Relaxed structures from a DFT study of Ag at the Σ7 (321)[-111] symmetric tilt grain boundary in fcc Cu

They can include metastable forms and reference structures, such as a clean host or a free molecule. Learned potentials proposed many of the starting structures, and made any amorphous part.

A periodic cell (AgCu199), relaxed in r2SCAN with the first 32 atoms held:
200
Lattice="8.2576 -3.8621 0 8.2576 7.7243 0 0 0 24.3917" pbc="T T T"
Cu 5.228 -0.902 0.662
Cu 3.164 2.96 0.662
Cu 9.357 2.96 0.662
Cu 7.293 6.822 0.662
Cu 3.298 0.558 1.048
Cu 9.491 0.558 1.048
Cu 7.427 4.42 1.048
Cu 13.62 4.42 1.048
Cu 9.492 -2.159 1.667
Cu 7.427 1.703 1.667
Cu 13.621 1.704 1.667
Cu 11.556 5.566 1.667
Cu 7.43 -0.774 1.836
Cu 5.365 3.088 1.836
Cu 11.559 3.088 1.836
Cu 9.494 6.95 1.836
Cu 4.968 -0.919 22.712
Cu 11.162 -0.919 22.712
Cu 9.097 2.943 22.712
Cu 15.29 2.943 22.712
Cu 6.919 -2.384 23.582
Cu 4.854 1.478 23.582
Cu 11.048 1.478 23.582
Cu 8.983 5.34 23.582
Cu 0.879 0.191 23.867
Cu 7.073 0.191 23.867
Cu 5.008 4.053 23.867
Cu 11.202 4.053 23.867
Cu 2.865 -1.233 23.986
Cu 9.059 -1.233 23.986
Cu 6.994 2.629 23.986
Cu 13.188 2.629 23.986
Cu 7.428 -3.178 2.496
Cu 5.363 0.684 2.496
Cu 11.556 0.684 2.496
Cu 9.492 4.547 2.495
Cu 5.381 -1.778 3.004
Cu 3.316 2.083 3.005
Cu 9.509 2.083 3.003
Cu 7.445 5.946 3.004
Cu 3.28 -0.411 3.413
Cu 9.473 -0.412 3.412
Cu 7.407 3.451 3.41
Cu 13.602 3.451 3.412
Cu 1.229 0.921 3.947
Cu 7.421 0.92 3.945
Cu 5.356 4.781 3.946
Cu 11.55 4.783 3.945
Cu 7.429 -1.529 4.375
Cu 5.363 2.332 4.377
Cu 11.558 2.333 4.373
Cu 9.493 6.196 4.374
Cu 5.345 -0.139 4.885
Cu 11.538 -0.141 4.885
Cu 9.473 3.723 4.88
Cu 15.668 3.723 4.885
Cu 3.287 1.233 5.368
Cu 9.48 1.234 5.361
Cu 7.415 5.096 5.361
Cu 13.609 5.097 5.363
Cu 3.281 -1.251 5.809
Cu 9.474 -1.252 5.81
Cu 7.409 2.611 5.805
Cu 13.603 2.61 5.807
Cu 1.218 0.115 6.311
Cu 7.41 0.116 6.309
Cu 5.345 3.975 6.311
Cu 11.54 3.977 6.306
Cu 7.402 -2.35 6.796
Cu 5.336 1.509 6.801
Cu 11.533 1.51 6.792
Cu 9.466 5.371 6.789
Cu 5.339 -0.956 7.257
Cu 3.275 2.905 7.26
Cu 9.469 2.907 7.253
Cu 7.405 6.766 7.256
Cu 9.471 0.404 7.739
Cu 7.402 4.265 7.74
Cu 13.598 4.26 7.741
Cu 3.276 0.395 7.756
Cu 9.457 -2.091 8.183
Cu 7.396 1.78 8.173
Cu 13.591 1.773 8.179
Cu 11.519 5.633 8.179
Cu 7.4 -0.705 8.706
Cu 5.34 3.146 8.712
Cu 11.531 3.146 8.697
Cu 9.467 7 8.703
Cu 7.372 -3.16 9.232
Cu 11.514 0.72 9.241
Cu 9.423 4.573 9.231
Cu 5.309 0.707 9.253
Cu 5.327 -1.763 9.582
Cu 3.288 2.106 9.589
Cu 9.479 2.113 9.591
Cu 7.406 5.972 9.598
Cu 3.257 -0.502 10.14
Cu 9.489 -0.472 10.087
Cu 7.387 3.391 10.11
Cu 13.574 3.374 10.111
Cu 1.203 0.899 10.505
Cu 7.379 0.99 10.504
Cu 5.317 4.801 10.518
Cu 11.463 4.776 10.503
Cu 5.442 2.415 11.423
Cu 11.64 2.402 11.426
Cu 9.561 6.252 11.429
Ag 7.502 -1.45 11.526
Cu 11.487 -0.161 11.68
Cu 5.224 -0.144 11.699
Cu 15.571 3.639 11.705
Cu 9.404 3.67 11.678
Cu 9.483 1.229 11.775
Cu 3.266 1.269 11.776
Cu 7.42 5.086 11.783
Cu 13.497 5.082 11.767
Cu 1.004 0.869 12.883
Cu 7.163 0.925 12.871
Cu 11.274 4.736 12.868
Cu 5.111 4.752 12.868
Cu 2.958 -0.569 13.226
Cu 9.185 -0.514 13.33
Cu 7.065 3.309 13.266
Cu 13.255 3.298 13.265
Cu 5.007 -1.727 13.873
Cu 2.952 2.144 13.883
Cu 9.132 2.142 13.874
Cu 7.061 6.001 13.876
Cu 7.06 -3.117 14.078
Cu 4.994 0.752 14.079
Cu 11.205 0.77 14.073
Cu 9.112 4.614 14.064
Cu 7.067 -0.692 14.7
Cu 5.002 3.171 14.712
Cu 11.188 3.171 14.717
Cu 9.129 7.02 14.707
Cu 9.105 -2.094 15.221
Cu 7.04 1.774 15.221
Cu 13.235 1.774 15.221
Cu 11.168 5.635 15.207
Cu 2.938 0.399 15.621
Cu 7.069 4.268 15.635
Cu 13.262 4.266 15.632
Cu 9.133 0.414 15.653
Cu 4.991 -0.928 16.153
Cu 11.182 -0.925 16.158
Cu 9.119 2.937 16.159
Cu 15.314 2.935 16.157
Cu 7.044 -2.335 16.588
Cu 4.977 1.524 16.589
Cu 11.176 1.529 16.596
Cu 9.111 5.386 16.589
Cu 0.864 0.135 17.096
Cu 7.054 0.136 17.098
Cu 4.992 3.998 17.099
Cu 11.186 4.002 17.099
Cu 2.921 -1.235 17.573
Cu 9.111 -1.236 17.581
Cu 7.047 2.627 17.58
Cu 13.243 2.628 17.58
Cu 2.92 1.25 18.018
Cu 9.114 1.253 18.029
Cu 7.05 5.113 18.022
Cu 13.244 5.115 18.021
Cu 4.979 -0.114 18.52
Cu 11.171 -0.114 18.522
Cu 9.108 3.749 18.523
Cu 15.302 3.75 18.521
Cu 7.049 -1.507 19.008
Cu 4.984 2.354 19.007
Cu 11.178 2.357 19.01
Cu 9.114 6.217 19.006
Cu 9.107 -2.903 19.469
Cu 7.041 0.959 19.47
Cu 13.236 0.959 19.47
Cu 11.172 4.823 19.469
Cu 2.909 -0.394 19.957
Cu 9.102 -0.394 19.961
Cu 7.038 3.468 19.959
Cu 13.232 3.469 19.959
Cu 4.98 -1.767 20.388
Cu 2.915 2.094 20.387
Cu 9.108 2.095 20.39
Cu 7.045 5.957 20.387
Cu 7.032 -3.137 20.916
Cu 4.966 0.724 20.915
Cu 11.16 0.725 20.916
Cu 9.096 4.587 20.915
Cu 7.055 -0.704 21.453
Cu 4.99 3.159 21.453
Cu 11.184 3.16 21.453
Cu 9.119 7.021 21.452
Cu 9.084 -2.096 21.797
Cu 7.019 1.766 21.797
Cu 13.213 1.766 21.797
Cu 11.149 5.629 21.797
Cu 2.905 0.5 22.331
Cu 9.098 0.5 22.333
Cu 7.033 4.362 22.332
Cu 13.227 4.363 22.332

A periodic cell (AgCu199), relaxed in r2SCAN with the first 32 atoms held:
200
Lattice="8.2576 -3.8621 0 8.2576 7.7243 0 0 0 24.3917" pbc="T T T"
Cu 5.228 -0.902 0.662
Cu 3.164 2.96 0.662
Cu 9.357 2.96 0.662
Cu 7.293 6.822 0.662
Cu 3.298 0.558 1.048
Cu 9.491 0.558 1.048
Cu 7.427 4.42 1.048
Cu 13.62 4.42 1.048
Cu 9.492 -2.159 1.667
Cu 7.427 1.703 1.667
Cu 13.621 1.704 1.667
Cu 11.556 5.566 1.667
Cu 7.43 -0.774 1.836
Cu 5.365 3.088 1.836
Cu 11.559 3.088 1.836
Cu 9.494 6.95 1.836
Cu 4.968 -0.919 22.712
Cu 11.162 -0.919 22.712
Cu 9.097 2.943 22.712
Cu 15.29 2.943 22.712
Cu 6.919 -2.384 23.582
Cu 4.854 1.478 23.582
Cu 11.048 1.478 23.582
Cu 8.983 5.34 23.582
Cu 0.879 0.191 23.867
Cu 7.073 0.191 23.867
Cu 5.008 4.053 23.867
Cu 11.202 4.053 23.867
Cu 2.865 -1.233 23.986
Cu 9.059 -1.233 23.986
Cu 6.994 2.629 23.986
Cu 13.188 2.629 23.986
Cu 7.429 -3.18 2.495
Cu 5.365 0.684 2.495
Cu 11.559 0.683 2.495
Cu 9.494 4.546 2.494
Cu 5.383 -1.78 3.003
Cu 3.32 2.083 3.004
Cu 9.513 2.083 3.002
Cu 7.448 5.943 3.005
Cu 3.284 -0.413 3.409
Cu 9.478 -0.412 3.41
Cu 7.414 3.45 3.413
Cu 13.607 3.449 3.411
Cu 1.232 0.917 3.942
Cu 7.427 0.92 3.943
Cu 5.364 4.78 3.948
Cu 11.555 4.779 3.941
Cu 7.434 -1.531 4.371
Cu 5.373 2.332 4.377
Cu 11.566 2.332 4.372
Cu 9.498 6.191 4.372
Cu 5.352 -0.141 4.88
Cu 11.549 -0.142 4.884
Cu 9.484 3.722 4.882
Cu 15.675 3.717 4.882
Cu 3.296 1.231 5.358
Cu 9.49 1.233 5.356
Cu 7.425 5.092 5.369
Cu 13.617 5.091 5.359
Cu 3.288 -1.257 5.799
Cu 9.483 -1.256 5.801
Cu 7.422 2.609 5.81
Cu 13.616 2.607 5.809
Cu 1.226 0.109 6.303
Cu 7.419 0.113 6.301
Cu 5.361 3.973 6.319
Cu 11.554 3.975 6.306
Cu 7.413 -2.36 6.786
Cu 5.351 1.508 6.795
Cu 11.548 1.511 6.787
Cu 9.479 5.369 6.796
Cu 5.348 -0.965 7.247
Cu 3.291 2.899 7.253
Cu 9.487 2.906 7.252
Cu 7.421 6.763 7.261
Cu 3.285 0.39 7.726
Cu 9.483 0.398 7.724
Cu 13.618 4.256 7.745
Cu 7.423 4.254 7.759
Cu 9.469 -2.094 8.168
Cu 7.411 1.772 8.178
Cu 13.612 1.77 8.183
Cu 11.541 5.629 8.17
Cu 7.404 -0.724 8.679
Cu 5.356 3.137 8.728
Cu 11.556 3.148 8.708
Cu 9.484 7.009 8.708
Cu 7.399 -3.151 9.246
Cu 5.312 0.697 9.222
Cu 11.535 0.708 9.198
Cu 9.464 4.574 9.243
Cu 5.367 -1.768 9.588
Cu 3.281 2.07 9.576
Cu 9.501 2.102 9.572
Cu 7.436 5.966 9.597
Cu 3.282 -0.499 10.091
Cu 9.427 -0.471 10.07
Cu 7.426 3.364 10.144
Cu 13.61 3.372 10.121
Cu 1.216 0.944 10.515
Cu 7.362 0.905 10.489
Cu 5.364 4.803 10.522
Cu 11.54 4.808 10.511
Cu 7.543 -1.467 11.424
Cu 5.491 2.348 11.379
Cu 11.632 2.456 11.384
Cu 9.606 6.278 11.399
Cu 5.317 -0.214 11.66
Ag 11.455 -0.183 11.728
Cu 9.442 3.714 11.669
Cu 15.641 3.688 11.671
Cu 3.333 1.148 11.795
Cu 9.372 1.297 11.762
Cu 7.462 5.12 11.793
Cu 13.649 5.09 11.782
Cu 0.975 0.913 12.867
Cu 7.146 0.885 12.86
Cu 5.166 4.807 12.899
Cu 11.303 4.755 12.863
Cu 7.073 3.291 13.22
Cu 2.894 -0.579 13.291
Cu 9.113 -0.524 13.285
Cu 13.246 3.322 13.267
Cu 4.978 -1.715 13.867
Cu 2.904 2.105 13.901
Cu 9.127 2.141 13.888
Cu 7.066 6.04 13.877
Cu 7.044 -3.081 14.046
Cu 4.968 0.752 14.044
Cu 9.111 4.631 14.048
Cu 11.186 0.752 14.178
Cu 7.036 -0.684 14.712
Cu 4.983 3.167 14.688
Cu 11.179 3.178 14.714
Cu 9.107 7.048 14.719
Cu 9.079 -2.081 15.224
Cu 7.02 1.779 15.202
Cu 13.23 1.789 15.23
Cu 11.15 5.629 15.224
Cu 2.922 0.398 15.649
Cu 7.056 4.271 15.605
Cu 13.252 4.278 15.632
Cu 9.11 0.412 15.652
Cu 4.974 -0.925 16.154
Cu 11.168 -0.929 16.169
Cu 9.105 2.943 16.158
Cu 15.3 2.947 16.161
Cu 7.029 -2.329 16.593
Cu 4.966 1.528 16.579
Cu 11.161 1.536 16.612
Cu 9.091 5.391 16.587
Cu 0.849 0.143 17.106
Cu 7.04 0.144 17.098
Cu 4.981 4.001 17.089
Cu 11.174 4.004 17.104
Cu 2.906 -1.235 17.583
Cu 9.099 -1.231 17.587
Cu 7.037 2.632 17.567
Cu 13.232 2.635 17.584
Cu 2.911 1.253 18.028
Cu 9.101 1.257 18.03
Cu 7.038 5.114 18.014
Cu 13.233 5.118 18.024
Cu 4.968 -0.11 18.519
Cu 11.163 -0.11 18.527
Cu 9.098 3.752 18.522
Cu 15.291 3.753 18.525
Cu 7.039 -1.503 19.01
Cu 4.977 2.358 19.001
Cu 11.169 2.36 19.016
Cu 9.102 6.218 19.008
Cu 9.098 -2.901 19.474
Cu 7.033 0.964 19.468
Cu 13.228 0.961 19.466
Cu 11.163 4.824 19.473
Cu 2.901 -0.392 19.961
Cu 9.095 -0.391 19.964
Cu 7.031 3.47 19.955
Cu 13.225 3.472 19.963
Cu 4.973 -1.765 20.389
Cu 2.91 2.096 20.39
Cu 9.101 2.097 20.391
Cu 7.037 5.957 20.387
Cu 7.026 -3.135 20.918
Cu 4.962 0.727 20.914
Cu 11.155 0.727 20.919
Cu 9.09 4.588 20.916
Cu 4.987 3.161 21.449
Cu 7.052 -0.701 21.453
Cu 11.181 3.161 21.455
Cu 9.115 7.022 21.453
Cu 9.081 -2.095 21.799
Cu 7.015 1.768 21.797
Cu 13.21 1.767 21.797
Cu 11.144 5.629 21.799
Cu 2.903 0.501 22.333
Cu 9.095 0.502 22.335
Cu 7.031 4.362 22.331
Cu 13.224 4.364 22.334

A periodic cell (AgCu199), relaxed in r2SCAN with the first 32 atoms held:
200
Lattice="8.2576 -3.8621 0 8.2576 7.7243 0 0 0 24.3917" pbc="T T T"
Cu 5.228 -0.902 0.662
Cu 3.164 2.96 0.662
Cu 9.357 2.96 0.662
Cu 7.293 6.822 0.662
Cu 3.298 0.558 1.048
Cu 9.491 0.558 1.048
Cu 7.427 4.42 1.048
Cu 13.62 4.42 1.048
Cu 9.492 -2.159 1.667
Cu 7.427 1.703 1.667
Cu 13.621 1.704 1.667
Cu 11.556 5.566 1.667
Cu 7.43 -0.774 1.836
Cu 5.365 3.088 1.836
Cu 11.559 3.088 1.836
Cu 9.494 6.95 1.836
Cu 4.968 -0.919 22.712
Cu 11.162 -0.919 22.712
Cu 9.097 2.943 22.712
Cu 15.29 2.943 22.712
Cu 6.919 -2.384 23.582
Cu 4.854 1.478 23.582
Cu 11.048 1.478 23.582
Cu 8.983 5.34 23.582
Cu 0.879 0.191 23.867
Cu 7.073 0.191 23.867
Cu 5.008 4.053 23.867
Cu 11.202 4.053 23.867
Cu 2.865 -1.233 23.986
Cu 9.059 -1.233 23.986
Cu 6.994 2.629 23.986
Cu 13.188 2.629 23.986
Cu 7.431 -3.18 2.495
Cu 5.366 0.682 2.497
Cu 11.559 0.683 2.494
Cu 9.495 4.544 2.497
Cu 5.385 -1.782 3.004
Cu 3.321 2.08 3.004
Cu 9.514 2.08 3.004
Cu 7.45 5.942 3.005
Cu 3.287 -0.416 3.412
Cu 9.48 -0.415 3.411
Cu 7.416 3.446 3.414
Cu 13.609 3.448 3.41
Cu 1.236 0.915 3.944
Cu 7.429 0.916 3.946
Cu 5.365 4.777 3.944
Cu 11.558 4.777 3.945
Cu 7.438 -1.534 4.373
Cu 5.374 2.327 4.376
Cu 11.567 2.329 4.372
Cu 9.503 6.189 4.376
Cu 5.357 -0.147 4.885
Cu 11.55 -0.146 4.879
Cu 9.486 3.715 4.887
Cu 15.68 3.716 4.882
Cu 3.3 1.224 5.361
Cu 9.492 1.227 5.363
Cu 7.429 5.088 5.365
Cu 13.622 5.089 5.362
Cu 3.296 -1.261 5.808
Cu 9.488 -1.26 5.804
Cu 7.425 2.602 5.812
Cu 13.618 2.605 5.803
Cu 1.235 0.105 6.308
Cu 7.427 0.106 6.31
Cu 5.363 3.968 6.308
Cu 11.556 3.968 6.309
Cu 7.42 -2.361 6.791
Cu 5.357 1.498 6.795
Cu 11.549 1.502 6.785
Cu 9.485 5.361 6.798
Cu 3.295 2.893 7.245
Cu 5.36 -0.969 7.258
Cu 9.489 2.893 7.263
Cu 7.426 6.758 7.253
Cu 3.297 0.384 7.742
Cu 9.49 0.387 7.744
Cu 13.619 4.252 7.742
Cu 7.427 4.248 7.75
Cu 9.481 -2.1 8.173
Cu 7.42 1.76 8.184
Cu 13.614 1.768 8.166
Cu 11.547 5.623 8.181
Cu 7.426 -0.73 8.705
Cu 5.365 3.128 8.701
Cu 11.555 3.135 8.704
Cu 9.493 6.995 8.707
Cu 7.399 -3.165 9.232
Cu 5.336 0.694 9.242
Cu 11.535 0.699 9.207
Cu 9.464 4.558 9.245
Cu 5.37 -1.773 9.595
Cu 3.303 2.084 9.571
Cu 9.505 2.084 9.601
Cu 7.437 5.957 9.585
Cu 3.288 -0.501 10.122
Cu 9.481 -0.5 10.12
Cu 7.424 3.355 10.128
Cu 13.607 3.365 10.115
Cu 1.216 0.922 10.504
Cu 7.408 0.91 10.515
Cu 5.365 4.785 10.481
Cu 11.537 4.78 10.511
Cu 7.504 -1.497 11.342
Cu 5.469 2.376 11.371
Cu 11.654 2.377 11.359
Cu 9.598 6.251 11.383
Cu 11.542 -0.189 11.566
Cu 5.3 -0.195 11.673
Cu 9.448 3.665 11.667
Cu 15.614 3.668 11.653
Cu 3.316 1.24 11.771
Cu 9.49 1.219 11.799
Cu 7.473 5.098 11.777
Cu 13.626 5.088 11.789
Cu 0.955 0.849 12.843
Cu 5.169 4.778 12.814
Cu 7.147 0.898 12.862
Cu 11.286 4.769 12.856
Cu 2.911 -0.555 13.241
Cu 9.022 -0.635 13.197
Cu 7.019 3.304 13.221
Cu 13.206 3.304 13.259
Cu 4.963 -1.709 13.868
Cu 2.879 2.085 13.872
Cu 9.036 2.225 13.864
Cu 7.045 6.048 13.852
Cu 7.025 -3.077 14.029
Cu 4.96 0.761 14.045
Ag 11.147 0.807 13.966
Cu 9.092 4.673 14.022
Cu 7.014 -0.679 14.71
Cu 4.98 3.166 14.688
Cu 11.141 3.257 14.748
Cu 9.099 7.055 14.717
Cu 9.063 -2.077 15.208
Cu 6.996 1.784 15.209
Cu 13.244 1.804 15.226
Cu 11.141 5.67 15.217
Cu 2.913 0.412 15.641
Cu 9.073 0.419 15.628
Cu 7.054 4.279 15.598
Cu 13.244 4.29 15.629
Cu 15.297 2.954 16.149
Cu 4.964 -0.914 16.157
Cu 11.15 -0.926 16.158
Cu 9.09 2.945 16.163
Cu 7.021 -2.323 16.589
Cu 4.95 1.537 16.585
Cu 11.152 1.548 16.61
Cu 9.087 5.397 16.581
Cu 7.027 0.15 17.099
Cu 0.843 0.15 17.099
Cu 4.968 4.009 17.08
Cu 11.165 4.022 17.112
Cu 2.899 -1.223 17.584
Cu 9.089 -1.224 17.575
Cu 7.024 2.64 17.568
Cu 13.225 2.643 17.578
Cu 2.901 1.261 18.027
Cu 9.093 1.259 18.022
Cu 7.03 5.121 18.006
Cu 13.228 5.127 18.024
Cu 4.96 -0.103 18.522
Cu 11.156 -0.105 18.52
Cu 9.089 3.757 18.522
Cu 15.286 3.757 18.518
Cu 7.034 -1.498 19.008
Cu 4.969 2.365 19.002
Cu 11.162 2.365 19.013
Cu 9.096 6.223 19.004
Cu 9.092 -2.895 19.47
Cu 7.027 0.969 19.468
Cu 13.222 0.967 19.46
Cu 11.157 4.831 19.475
Cu 2.895 -0.387 19.962
Cu 9.09 -0.387 19.958
Cu 7.026 3.476 19.954
Cu 13.22 3.476 19.959
Cu 4.969 -1.761 20.39
Cu 2.905 2.101 20.389
Cu 9.097 2.1 20.389
Cu 7.033 5.961 20.383
Cu 7.022 -3.133 20.916
Cu 4.958 0.731 20.916
Cu 11.152 0.729 20.916
Cu 9.086 4.591 20.916
Cu 4.985 3.165 21.448
Cu 7.049 -0.698 21.451
Cu 11.178 3.163 21.453
Cu 9.112 7.024 21.45
Cu 9.078 -2.093 21.797
Cu 7.014 1.771 21.797
Cu 13.208 1.769 21.795
Cu 11.142 5.631 21.8
Cu 2.9 0.502 22.333
Cu 9.094 0.502 22.332
Cu 7.029 4.364 22.331
Cu 13.222 4.364 22.333

A periodic cell (AgCu199), relaxed in r2SCAN with the first 32 atoms held:
200
Lattice="8.2576 -3.8621 0 8.2576 7.7243 0 0 0 24.3917" pbc="T T T"
Cu 5.228 -0.902 0.662
Cu 3.164 2.96 0.662
Cu 9.357 2.96 0.662
Cu 7.293 6.822 0.662
Cu 3.298 0.558 1.048
Cu 9.491 0.558 1.048
Cu 7.427 4.42 1.048
Cu 13.62 4.42 1.048
Cu 9.492 -2.159 1.667
Cu 7.427 1.703 1.667
Cu 13.621 1.704 1.667
Cu 11.556 5.566 1.667
Cu 7.43 -0.774 1.836
Cu 5.365 3.088 1.836
Cu 11.559 3.088 1.836
Cu 9.494 6.95 1.836
Cu 4.968 -0.919 22.712
Cu 11.162 -0.919 22.712
Cu 9.097 2.943 22.712
Cu 15.29 2.943 22.712
Cu 6.919 -2.384 23.582
Cu 4.854 1.478 23.582
Cu 11.048 1.478 23.582
Cu 8.983 5.34 23.582
Cu 0.879 0.191 23.867
Cu 7.073 0.191 23.867
Cu 5.008 4.053 23.867
Cu 11.202 4.053 23.867
Cu 2.865 -1.233 23.986
Cu 9.059 -1.233 23.986
Cu 6.994 2.629 23.986
Cu 13.188 2.629 23.986
Cu 7.427 -3.175 2.494
Cu 5.362 0.688 2.494
Cu 11.556 0.686 2.495
Cu 9.491 4.55 2.493
Cu 5.379 -1.774 3.002
Cu 3.315 2.087 3.005
Cu 9.508 2.088 3.002
Cu 7.443 5.949 3.004
Cu 3.278 -0.405 3.412
Cu 9.472 -0.406 3.411
Cu 7.405 3.455 3.409
Cu 13.6 3.456 3.41
Cu 1.227 0.928 3.949
Cu 7.419 0.928 3.944
Cu 5.353 4.788 3.946
Cu 11.547 4.791 3.944
Cu 7.427 -1.52 4.371
Cu 5.361 2.34 4.376
Cu 11.554 2.341 4.372
Cu 9.49 6.205 4.375
Cu 5.343 -0.128 4.881
Cu 11.536 -0.131 4.885
Cu 9.47 3.734 4.877
Cu 15.665 3.731 4.88
Cu 3.285 1.245 5.368
Cu 9.477 1.244 5.359
Cu 7.411 5.102 5.361
Cu 13.605 5.108 5.357
Cu 3.276 -1.236 5.807
Cu 9.472 -1.239 5.809
Cu 7.404 2.621 5.806
Cu 13.598 2.62 5.803
Cu 1.216 0.131 6.316
Cu 7.408 0.131 6.306
Cu 5.341 3.988 6.313
Cu 11.533 3.993 6.303
Cu 7.399 -2.337 6.783
Cu 5.334 1.524 6.801
Cu 11.527 1.526 6.793
Cu 9.46 5.389 6.792
Cu 5.334 -0.939 7.25
Cu 9.463 2.925 7.24
Cu 7.4 6.777 7.247
Cu 3.273 2.923 7.263
Cu 9.467 0.418 7.741
Cu 7.397 4.271 7.747
Cu 13.589 4.276 7.728
Cu 3.275 0.419 7.755
Cu 9.456 -2.065 8.185
Cu 7.387 1.791 8.182
Cu 13.583 1.789 8.176
Cu 11.514 5.657 8.175
Cu 7.395 -0.691 8.69
Cu 5.332 3.163 8.718
Cu 11.526 3.171 8.698
Cu 9.463 7.034 8.715
Cu 7.368 -3.15 9.198
Cu 11.499 0.742 9.242
Cu 9.425 4.597 9.227
Cu 5.308 0.73 9.257
Cu 5.321 -1.745 9.573
Cu 3.272 2.129 9.598
Cu 9.462 2.141 9.556
Cu 7.401 5.984 9.581
Cu 3.253 -0.462 10.129
Cu 9.451 -0.445 10.126
Cu 7.386 3.392 10.134
Cu 13.577 3.4 10.1
Cu 1.162 0.974 10.524
Cu 7.389 0.956 10.526
Cu 5.316 4.821 10.513
Cu 11.483 4.818 10.504
Cu 7.373 -1.495 11.151
Cu 5.436 2.416 11.409
Cu 11.68 2.451 11.432
Cu 9.559 6.28 11.365
Cu 5.267 -0.158 11.689
Cu 11.508 -0.137 11.652
Cu 9.53 1.359 11.743
Cu 9.411 3.746 11.663
Cu 15.563 3.711 11.658
Cu 3.266 1.265 11.786
Cu 7.411 5.141 11.772
Cu 13.55 5.118 11.77
Cu 1.004 0.64 12.87
Cu 7.107 0.968 12.87
Cu 11.305 4.713 12.868
Cu 5.113 4.766 12.867
Ag 9.068 -0.709 13.009
Cu 3.012 -0.611 13.223
Cu 7.083 3.345 13.252
Cu 13.298 3.313 13.261
Cu 5.032 -1.759 13.895
Cu 2.967 2.09 13.908
Cu 9.126 2.144 13.874
Cu 7.09 6.008 13.883
Cu 7.09 -3.116 14.083
Cu 4.995 0.72 14.099
Cu 11.192 0.732 14.062
Cu 9.137 4.604 14.078
Cu 7.05 -0.685 14.733
Cu 11.204 3.139 14.705
Cu 5.01 3.157 14.697
Cu 9.155 6.978 14.775
Cu 9.116 -2.131 15.223
Cu 7.048 1.777 15.218
Cu 13.245 1.757 15.212
Cu 11.189 5.603 15.217
Cu 2.951 0.37 15.642
Cu 9.141 0.384 15.614
Cu 13.277 4.24 15.641
Cu 7.081 4.261 15.634
Cu 4.997 -0.95 16.172
Cu 11.191 -0.944 16.16
Cu 9.13 2.915 16.159
Cu 15.323 2.917 16.173
Cu 7.054 -2.349 16.594
Cu 4.987 1.513 16.59
Cu 11.181 1.503 16.585
Cu 9.122 5.357 16.616
Cu 0.871 0.121 17.121
Cu 7.065 0.132 17.102
Cu 5.002 3.984 17.094
Cu 11.197 3.976 17.1
Cu 2.926 -1.255 17.584
Cu 9.12 -1.246 17.574
Cu 7.057 2.618 17.581
Cu 13.249 2.607 17.581
Cu 2.929 1.238 18.025
Cu 9.123 1.236 18.019
Cu 7.056 5.098 18.031
Cu 13.25 5.095 18.028
Cu 4.985 -0.125 18.524
Cu 11.181 -0.127 18.521
Cu 9.115 3.73 18.529
Cu 15.305 3.737 18.529
Cu 7.055 -1.516 19.007
Cu 4.992 2.344 19.007
Cu 11.184 2.34 19.007
Cu 9.118 6.205 19.019
Cu 9.112 -2.909 19.476
Cu 13.241 0.947 19.472
Cu 7.049 0.951 19.471
Cu 11.175 4.808 19.473
Cu 2.913 -0.402 19.961
Cu 9.108 -0.402 19.958
Cu 7.043 3.459 19.964
Cu 13.234 3.457 19.963
Cu 4.983 -1.775 20.389
Cu 2.921 2.088 20.389
Cu 9.114 2.084 20.39
Cu 7.046 5.948 20.393
Cu 7.034 -3.142 20.917
Cu 4.971 0.719 20.915
Cu 11.164 0.718 20.915
Cu 9.098 4.58 20.919
Cu 7.058 -0.708 21.453
Cu 4.994 3.152 21.455
Cu 11.186 3.152 21.455
Cu 9.122 7.016 21.457
Cu 9.086 -2.099 21.799
Cu 7.022 1.761 21.8
Cu 13.213 1.76 21.799
Cu 11.15 5.624 21.798
Cu 2.906 0.498 22.332
Cu 9.1 0.498 22.332
Cu 7.034 4.36 22.334
Cu 13.228 4.36 22.332
